Relaxed point defects in La4As2O4S5 (P1)

Each is one defect in a periodic cell, named by the atoms that it adds and removes. Nearby atoms may have rearranged, and its site needn't be the most stable one. Unless it was free, the lattice is the bulk crystal's, which may come from another functional.

As in place of one O atom (As9La16O15S20, charge +3), loosely relaxed in r2SCAN:
60
Lattice="-1.6694 -6.3587 -9.1568 6.4084 1.9158 -9.2059 8.6785 -8.3199 -0.3265" pbc="T T T"
La 5.583 -5.103 -17.686
S 10.986 -10.546 -17.297
S 7.813 -6.828 -16.676
As 12.278 -10.358 -15.243
As 8.095 -10.342 -15.187
As 6.979 -5.464 -15.109
S 4.185 -4.206 -14.982
S 11.05 -10.382 -13.403
S 6.817 -10.465 -13.349
S 11.113 -6.633 -13.211
S 6.932 -6.418 -13.156
S 6.369 -2.1 -13.171
S 2.428 -6.368 -13.059
La 9.023 -12.712 -11.868
La 13.156 -8.503 -11.894
La 8.916 -8.409 -11.877
La 4.676 -8.348 -11.911
La 8.649 -4.237 -11.829
La 4.496 -4.274 -11.749
O 8.975 -10.537 -10.76
O 4.773 -10.445 -10.787
O 10.763 -4.275 -10.772
O 6.839 -8.412 -10.678
O 6.627 -12.651 -10.642
O 2.651 -8.392 -10.589
O 11.155 -8.305 -10.569
O 4.667 -6.358 -10.562
O 8.777 -6.366 -10.592
O 6.628 -4.324 -10.559
O 8.643 -2.177 -10.607
O 2.453 -4.291 -10.47
O 4.487 -2.199 -10.491
O 0.553 -6.437 -10.252
O 6.507 -0.133 -10.229
As 13.638 -5.46 -9.681
La 11.044 -10.546 -9.603
La 6.876 -10.429 -9.547
La 6.706 -6.423 -9.365
La 10.623 -6.288 -9.358
La 2.732 -6.398 -9.277
La 6.592 -2.367 -9.317
S 5.045 -8.79 -7.91
S 9.183 -8.659 -7.888
S 8.628 -4.305 -7.944
S 4.307 -4.062 -7.904
S 0.126 -4.177 -7.756
S 6.05 -0.911 -6.605
As 4.269 -7.766 -6.067
As 8.724 -7.348 -6.113
S 5.999 -6.238 -6.051
As 5.522 -3.987 -6.05
As 4.328 0.375 -6.088
S 10.682 -6.1 -5.936
As 1.207 -3.786 -5.842
S 2.284 -5.828 -5.747
S 4.298 -3.866 -4.152
S 8.758 -8.413 -4.119
La 6.261 -5.971 -2.99
La 2.172 -2.03 -2.526
La 4.394 -4.113 -0.346

As in place of one O atom (As9La16O15S20, charge -1), loosely relaxed in r2SCAN:
60
Lattice="-1.6694 -6.3587 -9.1568 6.4084 1.9158 -9.2059 8.6785 -8.3199 -0.3265" pbc="T T T"
S 10.72 -10.318 -16.952
S 7.674 -6.748 -16.913
As 6.777 -5.501 -15.29
As 12.024 -10.186 -15.232
As 8.035 -10.332 -15.128
S 4.184 -4.002 -15.001
S 6.743 -10.561 -13.315
S 10.939 -10.428 -13.273
S 6.886 -6.435 -13.29
S 11.104 -6.721 -13.245
S 6.482 -2.126 -13.198
S 2.563 -6.36 -13.132
La 13.178 -8.544 -11.958
La 9.03 -12.639 -11.932
La 8.904 -8.452 -11.871
La 4.729 -8.431 -11.875
La 8.729 -4.292 -11.863
La 4.529 -4.258 -11.769
O 7.063 -12.623 -10.666
O 4.84 -10.568 -10.719
O 8.974 -10.554 -10.734
O 10.801 -4.359 -10.666
O 8.756 -2.257 -10.664
O 10.812 -8.469 -10.637
O 2.742 -8.417 -10.594
O 6.795 -8.448 -10.649
O 4.693 -6.351 -10.592
O 8.69 -6.355 -10.642
O 6.661 -4.306 -10.602
O 2.542 -4.273 -10.46
O 4.552 -2.193 -10.488
O 6.776 -0.216 -10.458
O 0.672 -6.39 -10.437
As 13.113 -6.65 -9.853
La 11.057 -10.511 -9.637
La 6.925 -10.582 -9.526
La 6.69 -6.403 -9.408
La 6.701 -2.269 -9.391
La 2.727 -6.379 -9.317
La 10.485 -6.318 -9.207
La -1.019 -6.588 -8.88
S 5.073 -8.672 -7.958
S 8.526 -4.257 -7.871
S 4.402 -4.03 -7.869
S 9.149 -8.731 -7.809
S 0.252 -4.079 -7.75
S 6.157 -0.704 -6.8
As 4.428 0.548 -6.189
As 4.235 -7.787 -6.064
As 8.674 -7.38 -6.091
S 5.965 -6.251 -5.899
S 10.618 -6.11 -5.948
As 5.514 -4.03 -5.935
S 2.266 -5.884 -5.844
As 1.347 -3.8 -5.83
S 8.777 -8.454 -4.136
S 4.261 -3.937 -4.073
La 6.557 -6.341 -2.577
La 2.265 -2.062 -2.59
La 4.45 -4.162 -0.348

As in place of one O atom (As9La16O15S20, charge -3), loosely relaxed in r2SCAN:
60
Lattice="-1.6694 -6.3587 -9.1568 6.4084 1.9158 -9.2059 8.6785 -8.3199 -0.3265" pbc="T T T"
S 11.085 -10.292 -17.046
S 7.539 -6.786 -16.927
As 6.448 -5.619 -15.32
As 8.201 -10.339 -15.156
As 12.237 -10.16 -15.136
S 4.167 -3.935 -14.826
S 6.873 -10.536 -13.354
S 6.76 -6.451 -13.278
S 10.92 -10.337 -13.244
S 11.115 -6.657 -13.225
S 2.511 -6.55 -13.16
S 6.665 -2.056 -13.119
La 13.238 -8.6 -12.122
La 9.047 -12.608 -11.914
La 8.728 -4.272 -11.876
La 4.688 -8.408 -11.838
La 8.908 -8.433 -11.842
La 4.512 -4.258 -11.79
O 7.07 -12.571 -10.661
O 4.837 -10.536 -10.717
O 8.99 -10.536 -10.712
O 10.805 -4.315 -10.669
O 6.792 -8.416 -10.648
O 4.649 -6.343 -10.588
O 8.712 -6.32 -10.633
O 6.665 -4.302 -10.61
O 8.778 -2.27 -10.624
O 2.726 -8.429 -10.515
O 10.733 -8.435 -10.49
O 2.531 -4.276 -10.457
O 4.552 -2.174 -10.508
O 6.779 -0.211 -10.416
O 0.615 -6.353 -10.342
As 13.086 -6.62 -10.194
La 11.08 -10.492 -9.594
La 6.903 -10.557 -9.504
La 2.79 -10.541 -9.424
La 6.69 -6.383 -9.411
La 6.719 -2.262 -9.377
La 2.693 -6.381 -9.253
La 10.572 -6.312 -9.219
La -1.162 -6.51 -8.856
S 4.963 -8.609 -7.99
S 8.639 -4.276 -7.878
S 4.453 -4.118 -7.922
S 8.949 -8.537 -7.835
S 0.264 -3.992 -7.73
S 6.128 -0.827 -6.777
As 3.98 -0.384 -6.273
As 4.184 -7.738 -6.058
As 8.778 -7.181 -6.064
S 10.856 -6.131 -6.06
As 5.531 -4.03 -5.962
S 5.996 -6.279 -5.923
S 2.168 -5.885 -5.888
As 1.442 -3.771 -5.834
S 8.81 -8.378 -4.17
S 4.321 -4.013 -4.052
La 6.532 -6.26 -2.663
La 2.283 -2.045 -2.53

As in place of one O atom (As9La16O15S20, charge +2, atomic moments summing to 0.6 μB), loosely relaxed in r2SCAN:
60
Lattice="-1.6694 -6.3587 -9.1568 6.4084 1.9158 -9.2059 8.6785 -8.3199 -0.3265" pbc="T T T"
S 10.985 -10.527 -17.193
S 7.553 -6.656 -16.98
As 12.052 -10.139 -15.276
As 6.867 -5.357 -15.305
As 8.095 -10.291 -15.202
S 4.294 -3.891 -14.9
S 6.818 -10.472 -13.365
S 10.882 -10.359 -13.357
S 6.886 -6.409 -13.333
S 11.144 -6.62 -13.19
S 6.518 -2.115 -13.187
S 2.524 -6.377 -13.018
La 9.006 -12.654 -11.959
La 13.164 -8.594 -12.043
La 4.738 -8.369 -11.839
La 8.92 -8.391 -11.843
La 4.575 -4.319 -11.762
La 8.731 -4.295 -11.843
O 4.844 -10.503 -10.759
O 8.959 -10.532 -10.772
O 6.82 -12.803 -10.659
O 6.844 -8.43 -10.651
O 10.97 -4.383 -10.685
O 2.7 -8.402 -10.574
O 11.141 -8.309 -10.619
O 8.8 -6.341 -10.586
O 6.707 -4.315 -10.584
O 4.558 -2.254 -10.634
O 8.735 -2.233 -10.63
O 4.701 -6.363 -10.539
O 2.488 -4.302 -10.513
O 6.558 -0.085 -10.455
O 0.525 -6.353 -10.373
La 11.048 -10.605 -9.654
La 6.904 -10.572 -9.532
La 2.793 -10.492 -9.455
La 6.727 -6.427 -9.366
La 6.664 -2.289 -9.41
La 2.669 -6.364 -9.306
La 10.662 -6.262 -9.281
La -1.3 -6.423 -8.986
As 4.237 -0.029 -8.387
S 8.619 -4.272 -7.951
S 5.053 -8.778 -7.896
S 9.092 -8.619 -7.95
S 4.396 -4.036 -7.925
S 0.244 -4.095 -7.763
S 6.004 -0.5 -6.903
As 8.68 -7.356 -6.153
As 4.259 -7.778 -6.056
S 6.003 -6.225 -6.012
S 10.652 -6.086 -5.998
As 5.52 -3.997 -6.003
As 4.357 0.813 -5.924
S 2.302 -5.845 -5.834
As 1.352 -3.754 -5.843
S 8.771 -8.462 -4.209
S 4.329 -3.949 -4.082
La 6.49 -6.085 -2.845
La 2.216 -2.042 -2.521

As in place of one S atom (As9La16O16S19, charge -1), loosely relaxed in r2SCAN:
60
Lattice="-1.6694 -6.3587 -9.1568 6.4084 1.9158 -9.2059 8.6785 -8.3199 -0.3265" pbc="T T T"
S 11.068 -10.472 -17.164
S 7.184 -6.79 -17.12
As 12.222 -10.18 -15.261
As 8.003 -10.213 -15.143
As 6.326 -5.935 -15.101
As 4.487 -4.129 -15.011
S 10.98 -10.36 -13.373
S 11.02 -6.425 -13.297
S 6.808 -10.358 -13.231
S 2.698 -6.614 -13.151
S 6.519 -2.054 -13.203
S 6.866 -6.629 -12.978
La 9.072 -12.607 -11.91
La 13.112 -8.439 -11.946
La 8.782 -4.395 -11.778
La 4.764 -8.431 -11.688
La 8.949 -8.447 -11.747
La 4.586 -4.354 -11.728
O 7.021 -12.608 -10.66
O 9.054 -10.543 -10.69
O 11.098 -8.44 -10.655
O 8.754 -2.274 -10.662
O 4.857 -10.521 -10.594
O 13.084 -6.4 -10.644
O 10.905 -4.357 -10.599
O 4.568 -2.244 -10.551
O 2.681 -8.43 -10.5
O 8.917 -6.408 -10.461
O 6.721 -4.358 -10.545
O 2.543 -4.344 -10.472
O 6.577 -0.144 -10.535
O 6.892 -8.464 -10.445
O 0.513 -6.365 -10.415
O 4.689 -6.383 -10.432
La 6.96 -10.572 -9.415
La 11.026 -6.423 -9.386
La 6.698 -2.256 -9.402
La 6.765 -6.382 -9.298
La 2.546 -2.275 -9.27
La -1.557 -6.417 -9.169
La 2.578 -6.423 -9.245
S 8.578 -4.183 -7.912
S 9.555 -8.87 -7.772
S 4.417 -4.274 -7.813
S 0.271 -4.186 -7.822
S 5.05 -8.539 -7.741
S 4.86 -0.553 -7.747
As 8.763 -7.492 -6.249
As 4.551 -7.201 -6.026
S 10.537 -5.969 -5.961
As 4.227 0.734 -6.023
As 1.339 -4.128 -5.863
As 5.46 -3.82 -5.876
S 1.728 -6.381 -5.821
S 6.443 -5.88 -5.805
S 8.815 -8.385 -4.2
S 4.205 -4.107 -4.037
La 6.555 -6.246 -2.632
La 2.24 -2.054 -2.543
La 4.406 -4.184 -0.227

As in place of one S atom (As9La16O16S19, charge -2, atomic moments summing to 0.5 μB), loosely relaxed in r2SCAN:
60
Lattice="-1.6694 -6.3587 -9.1568 6.4084 1.9158 -9.2059 8.6785 -8.3199 -0.3265" pbc="T T T"
S 7.011 -6.606 -17.469
S 11.111 -10.494 -17.162
As 12.324 -10.295 -15.279
As 8.024 -10.184 -15.146
As 6.498 -6.272 -15.1
As 4.672 -4.314 -15.048
S 11.027 -10.41 -13.417
S 10.991 -6.375 -13.272
S 6.845 -10.265 -13.221
S 2.686 -6.652 -13.195
S 6.62 -2.141 -13.243
S 6.776 -6.46 -12.652
La 13.07 -8.429 -12.002
La 9.055 -12.573 -11.945
La 8.886 -8.392 -11.683
La 4.607 -4.368 -11.742
La 8.765 -4.404 -11.742
La 4.779 -8.4 -11.645
O 7.011 -12.586 -10.673
O 9.03 -10.532 -10.678
O 11.077 -8.433 -10.679
O 13.068 -6.395 -10.669
O 8.764 -2.28 -10.697
O 6.519 -0.122 -10.657
O 10.903 -4.341 -10.553
O 4.546 -2.228 -10.583
O 4.855 -10.506 -10.549
O 2.697 -8.421 -10.537
O 0.491 -6.317 -10.526
O 2.524 -4.329 -10.507
O 6.707 -4.302 -10.461
O 4.641 -6.351 -10.362
O 6.893 -8.486 -10.32
O 8.934 -6.4 -10.338
La 6.961 -10.602 -9.361
La 11.069 -6.442 -9.361
La 6.662 -2.199 -9.431
La 2.532 -6.396 -9.258
La 6.735 -6.338 -9.27
La 2.537 -2.281 -9.3
La -1.54 -6.434 -9.204
S 8.532 -4.047 -7.874
S 0.354 -4.268 -7.837
S 4.434 -4.247 -7.787
S 4.757 -0.527 -7.814
S 9.602 -8.972 -7.708
S 4.945 -8.447 -7.683
As 8.703 -7.539 -6.31
As 4.541 -7.075 -5.967
S 10.46 -5.985 -6.01
As 4.303 0.771 -6.035
As 1.444 -4.332 -5.88
As 5.486 -3.781 -5.852
S 1.774 -6.658 -5.843
S 6.514 -5.818 -5.77
S 8.754 -8.372 -4.243
S 4.235 -4.113 -4.019
La 6.531 -6.217 -2.602
La 2.243 -2.052 -2.558
La 4.369 -4.149 -0.218

As in place of one La atom (As9La15O16S20, charge +2), loosely relaxed in r2SCAN:
60
Lattice="-1.6694 -6.3587 -9.1568 6.4084 1.9158 -9.2059 8.6785 -8.3199 -0.3265" pbc="T T T"
S 11.147 -10.601 -17.185
S 7.408 -6.881 -16.893
As 8.28 -10.372 -15.242
As 12.157 -10.075 -15.243
As 6.67 -5.598 -15.245
As 2.715 -5.234 -14.916
S 4.454 -3.831 -14.764
S 7.052 -10.57 -13.39
S 10.928 -10.376 -13.399
S 10.999 -6.651 -13.302
S 6.829 -6.544 -13.224
S 6.495 -2.059 -13.1
S 2.645 -6.347 -13.042
La 9.064 -12.651 -11.912
La 8.935 -8.455 -11.87
La 13.097 -8.496 -11.885
La 8.75 -4.347 -11.787
La 4.726 -8.446 -11.734
La 4.594 -4.275 -11.634
O 7.018 -12.613 -10.674
O 9.282 -10.568 -10.694
O 4.857 -10.548 -10.658
O 11.054 -8.657 -10.621
O 6.875 -8.497 -10.632
O 8.879 -6.43 -10.595
O 13.033 -6.439 -10.64
O 10.889 -4.391 -10.649
O 2.665 -8.422 -10.527
O 4.648 -6.366 -10.465
O 6.704 -4.315 -10.501
O 8.715 -2.264 -10.545
O 0.522 -6.366 -10.353
O 2.49 -4.097 -10.379
O 4.366 -2.227 -10.386
O 6.544 -0.181 -10.336
As 11.062 -10.609 -9.963
La 6.93 -10.573 -9.443
La 6.782 -6.459 -9.355
La 10.948 -6.484 -9.426
La 6.663 -2.294 -9.27
La 2.599 -6.409 -9.215
La -1.623 -6.357 -9.121
S 4.954 -8.795 -7.896
S 8.822 -8.539 -7.853
S 8.748 -4.357 -7.917
S 4.554 -4.249 -7.816
S 0.045 -4.195 -7.694
S 4.584 -0.083 -7.52
As 4.466 -7.602 -6.098
As 8.705 -7.343 -6.052
S 10.868 -6.333 -6.074
As 5.702 -4.039 -5.983
S 6.434 -6.349 -5.907
As 1.236 -3.879 -5.868
S 2.054 -6.02 -5.812
S 8.712 -8.461 -4.158
S 4.437 -4.118 -4.14
La 6.521 -6.303 -2.662
La 2.177 -2.092 -2.421
La 4.46 -4.228 -0.247
